Relaxed structures from a DFT study of interstitial H in amorphous In-Ga oxide (In:Ga = 2:1)

They can include metastable forms and reference structures, such as a clean host or a free molecule. Learned potentials proposed many of the starting structures, and made any amorphous part.

A periodic cell (Ga24HIn48O108, charge -1), relaxed in HSE06:
181
Lattice="13.2072 0 0 0 13.2072 0 0 0 13.2072" pbc="T T T"
O 12.887 0.729 0.117
O 10.949 8.525 0.111
O 4.372 11.876 0.099
O 9.808 5.19 0.199
Ga 1.476 0.27 0.305
O 4.846 7.692 0.348
O 0.753 8.956 0.277
O 12.839 3.754 0.448
In 5.431 5.715 0.355
O 9.752 11.51 0.354
In 1.482 5.155 0.499
O 3.866 4.203 0.59
Ga 11.363 4.742 1.035
O 6.614 9.884 1.002
In 11.277 12.835 1.044
In 7.845 11.537 1.148
O 10.033 1.282 1.173
In 7.109 2.813 1.36
O 12.098 6.419 1.424
O 1.731 11.913 1.396
O 2.244 6.857 1.482
Ga 3.478 11.268 1.518
O 6.771 4.834 1.63
In 0.102 10.484 1.622
O 5.289 1.751 1.699
O 8.671 7.51 1.8
O 3.494 9.464 1.856
O 1.755 1.351 1.965
In 3.421 2.917 2.204
O 1.52 4.089 2.348
In 5.508 8.821 2.28
In 13.169 2.646 2.392
O 12.001 11.677 2.608
O 11.279 3.82 2.667
O 7.197 12.796 2.673
O 8.826 10.559 2.847
Ga 9.307 8.857 2.896
In 7.728 6.128 3.02
O 11.975 1.146 3.078
O 8.114 2.734 3.145
Ga 11.627 6.819 3.111
O 5.747 6.973 3.08
O 3.92 12.183 3.092
In 10.035 1.952 3.194
In 2.363 8.254 3.246
O 0.612 9.267 3.182
Ga 2.35 0.14 3.288
O 11.087 8.559 3.262
In 5.589 0.592 3.471
O 3.575 1.441 3.86
O 3.746 4.134 3.898
O 6.097 9.842 4.043
O 10.152 5.999 4.116
In 1.514 5.162 4.161
O 12.874 6.196 4.278
In 8.183 11.885 4.295
O 8.453 8.045 4.445
In 12.087 12.773 4.444
O 9.722 0.084 4.474
In 4.84 5.815 4.514
O 2.905 6.719 4.496
O 1.102 12.817 4.495
O 0.077 3.393 4.646
In 12.476 9.314 4.725
O 3.226 9.562 4.743
O 7.054 5.304 4.843
In 11.434 4.413 4.87
O 5.952 2.101 4.963
In 4.661 11.093 4.955
O 9.951 2.929 5.221
In 7.784 3.229 5.186
O 6.382 12.644 5.234
Ga 7.101 9.019 5.359
O 11.602 10.986 5.439
In 3.955 2.792 5.535
Ga 9.792 7.22 5.494
O 8.27 10.393 5.94
O 0.767 8.444 5.96
O 11.179 8.243 6.091
O 3.861 12.696 6.096
O 11.907 0.569 6.31
O 1.498 4.951 6.286
Ga 2.411 9.17 6.32
In 1.915 0.028 6.351
O 2.144 2.098 6.354
Ga 0.753 3.258 6.373
O 4.447 4.904 6.378
O 6.365 7.673 6.393
In 9.868 0.805 6.465
Ga 6.192 0.882 6.509
O 7.944 1.555 6.791
O 11.818 5.286 6.832
Ga 7.249 5.982 6.791
O 5.439 10.376 6.829
O 8.986 6.584 6.99
In 10.467 10.336 7.047
O 7.451 4.097 7.097
In 12.863 7.087 7.06
O 2.142 10.789 7.165
O 4.924 2.131 7.356
In 2.844 6.05 7.378
O 3.424 8.132 7.524
In 7.371 11.357 7.666
O 9.42 12.12 7.696
O 12.83 2.898 7.762
In 4.088 11.686 7.962
O 0.807 12.902 8.014
O 6.05 12.936 8.041
In 5.439 8.614 8.142
In 5.36 4.083 8.155
O 12.309 10.168 8.172
In 12.406 0.965 8.332
Ga 0.659 11.095 8.295
Ga 11.789 4.28 8.415
O 10.19 1.548 8.516
In 8.516 2.928 8.549
O 6.307 5.932 8.46
O 1.271 6.964 8.49
O 9.951 9.042 8.63
O 7.149 9.646 8.786
O 10.018 4.442 8.898
In 9.892 6.647 8.94
O 11.87 7.308 8.941
O 3.594 5.007 8.995
H 7.71 7.977 8.972
O 3.304 0.008 9.108
In 5.014 1.196 9.357
O 4.313 10.241 9.413
O 6.48 2.793 9.462
Ga 11.67 9.16 9.626
O 8.101 7.485 9.714
O 1.331 10.244 9.743
In 2.817 8.814 9.782
O 11.955 12.73 9.756
In 9.886 13.029 9.808
O 12.762 4.723 9.915
O 4.852 7.606 9.994
In 8.699 9.715 10.204
O 8.248 11.795 10.226
In 0.288 6.649 10.319
O 3.628 2.432 10.388
Ga 3.781 6.119 10.411
In 6.749 6.064 10.495
In 2.211 0.893 10.611
O 8.191 1.265 10.646
O 0.225 1.678 10.567
O 8.034 4.382 10.816
O 10.678 10.307 10.783
O 5.452 12.963 10.945
O 10.083 6.411 11.08
O 2.409 7.141 11.111
O 12.816 8.59 11.075
Ga 7.178 2.769 11.307
Ga 7.303 12.946 11.258
In 4.783 10.837 11.437
Ga 12.535 0.206 11.454
O 4.895 5.124 11.505
In 13.076 3.493 11.552
Ga 9.748 4.676 11.556
O 10.834 3.204 11.725
In 0.766 10.395 11.73
O 1.099 12.544 11.667
O 10.652 0.39 11.794
O 2.881 9.797 11.874
Ga 3.794 3.427 11.967
O 1.944 4.043 11.988
O 8.555 9.157 12.191
O 5.609 2.555 12.299
O 0.095 6.188 12.366
O 7.095 6.776 12.429
In 6.417 8.854 12.383
Ga 9.878 1.844 12.628
Ga 10.628 10.222 12.614
O 2.931 1.128 12.691
O 8.247 2.688 12.889
In 9.238 7.253 12.927
In 5.041 0.617 13.018
Ga 12.576 7.725 13.05
O 12.34 11.082 12.985
O 7.081 13.004 13.052
In 2.811 8.192 13.196

A periodic cell (Ga24In48O108), relaxed in r2SCAN:
180
Lattice="13.2072 0 0 0 13.2072 0 0 0 13.2072" pbc="T T T"
Ga 12.519 7.629 0.014
O 10.903 8.519 0.004
O 12.919 0.783 0.098
O 9.796 5.148 0.191
Ga 1.533 0.358 0.264
O 4.793 7.596 0.274
O 0.626 8.926 0.327
O 9.695 11.461 0.264
O 12.833 3.767 0.431
In 5.419 5.581 0.364
In 1.544 5.098 0.487
O 3.748 4.202 0.602
O 6.326 9.946 0.669
In 11.225 12.856 0.941
Ga 11.32 4.669 1.035
O 9.963 1.281 1.058
In 7.769 11.457 1.051
Ga 3.479 11.194 1.323
In 7.157 2.808 1.433
O 12.046 6.376 1.422
O 1.761 11.991 1.441
O 2.22 6.853 1.496
In 0.11 10.532 1.636
O 5.296 1.778 1.732
O 6.674 4.789 1.792
O 8.626 7.525 1.754
O 3.521 9.428 1.835
O 1.794 1.374 1.93
In 3.409 2.889 2.228
In 5.552 8.834 2.199
In 13.176 2.619 2.357
O 1.492 4.086 2.364
O 11.911 11.672 2.524
O 7.166 12.738 2.627
O 11.268 3.778 2.677
O 8.737 10.496 2.734
Ga 9.341 8.835 2.849
O 11.965 1.121 3.028
O 3.976 12.108 2.974
Ga 2.368 0.005 3.146
In 10.024 1.889 3.146
In 7.736 6.139 3.05
Ga 11.602 6.783 3.121
O 5.761 7.024 3.111
O 8.126 2.677 3.221
In 2.41 8.225 3.234
O 11.13 8.553 3.181
O 0.7 9.333 3.185
In 5.572 0.551 3.463
O 3.543 1.336 3.905
O 3.718 4.118 3.918
O 6.159 9.867 3.959
O 10.126 5.959 4.075
In 1.518 5.163 4.177
In 8.172 11.841 4.233
O 12.87 6.212 4.287
O 8.481 8.032 4.408
In 12.066 12.731 4.385
O 1.086 12.76 4.379
O 9.739 0.029 4.467
In 4.871 5.789 4.532
O 2.936 6.703 4.547
O 0.111 3.405 4.665
In 12.552 9.237 4.7
O 3.272 9.534 4.732
In 11.411 4.355 4.867
O 7.041 5.259 4.877
In 4.689 11.075 4.917
O 5.961 2.073 4.991
O 6.365 12.624 5.237
O 9.971 2.847 5.266
In 7.806 3.196 5.266
Ga 7.092 9.008 5.316
O 11.633 10.925 5.343
In 3.983 2.768 5.544
Ga 9.798 7.192 5.474
O 0.864 8.334 5.907
O 8.298 10.369 5.892
O 11.223 8.192 6.033
In 1.868 0.136 6.183
O 3.743 12.538 6.168
O 11.989 0.485 6.31
O 6.427 7.639 6.346
Ga 2.515 9.045 6.291
O 2.154 2.179 6.408
Ga 0.742 3.326 6.409
O 4.42 4.811 6.417
O 1.381 5.086 6.384
In 9.925 0.776 6.477
Ga 6.207 0.862 6.529
O 11.794 5.23 6.806
Ga 7.27 5.944 6.796
O 5.49 10.284 6.785
O 7.969 1.499 6.852
O 9.033 6.463 6.929
In 10.499 10.299 6.937
In 12.909 6.99 6.982
O 7.431 4.062 7.198
O 4.908 2.067 7.401
In 2.897 6.028 7.41
O 3.635 8.036 7.529
O 2.2 10.436 7.467
In 7.387 11.35 7.614
O 9.474 12.055 7.674
O 12.831 2.888 7.773
In 4.126 11.49 7.967
O 5.997 12.878 8.026
O 1 12.967 7.994
O 12.393 10.173 8.111
In 5.349 4.058 8.24
In 5.722 8.376 8.276
In 12.466 0.942 8.352
Ga 11.79 4.273 8.42
O 6.21 6.022 8.404
Ga 0.651 11.209 8.414
O 1.339 7.155 8.53
O 9.985 9.045 8.514
O 10.27 1.391 8.575
In 8.575 2.846 8.65
O 10.04 4.392 8.916
In 9.856 6.649 8.916
O 11.878 7.258 8.859
O 6.974 9.861 8.938
O 3.68 5.213 9.118
In 2.521 8.846 9.325
In 5.045 1.117 9.368
O 6.5 2.716 9.502
Ga 11.668 9.152 9.513
O 3.399 12.847 9.542
O 8.112 7.486 9.607
O 4.245 10.091 9.585
O 12.196 12.556 9.743
In 10.08 12.704 9.781
O 12.81 4.742 9.892
O 1.465 10.543 9.912
In 8.635 9.536 10.094
O 3.628 2.474 10.213
In 0.257 6.688 10.322
O 8.301 11.772 10.257
In 6.937 6.055 10.441
O 5.349 7.64 10.439
O 0.163 1.67 10.483
Ga 3.943 6.325 10.55
In 2.17 1.04 10.565
O 8.099 4.317 10.716
O 10.608 10.286 10.701
O 8.341 1.349 10.849
O 12.861 8.672 10.902
O 2.542 7.423 11.048
O 5.577 13.061 10.978
O 10.168 6.375 11.089
In 3.85 11.459 11.157
Ga 7.413 12.952 11.281
Ga 7.147 2.809 11.354
Ga 12.606 0.168 11.469
In 13.012 3.477 11.537
Ga 9.782 4.639 11.536
O 4.837 5.068 11.548
O 10.728 0.285 11.741
O 10.813 3.128 11.671
O 1.239 12.619 11.729
In 0.69 10.36 11.787
Ga 3.736 3.404 11.913
O 1.893 3.996 11.916
O 8.312 9.063 12.104
O 5.556 2.629 12.296
In 6.305 8.509 12.286
Ga 9.719 1.745 12.437
O 0.201 6.264 12.374
O 2.749 10.107 12.358
O 7.148 6.522 12.515
Ga 10.655 10.241 12.537
O 2.984 1.298 12.631
O 8.22 2.828 12.927
In 9.212 7.211 12.89
O 12.317 11.152 12.934
In 5.133 0.696 13.036
O 7.17 13.089 13.082
In 2.742 8.196 13.182
O 4.33 12.014 13.171
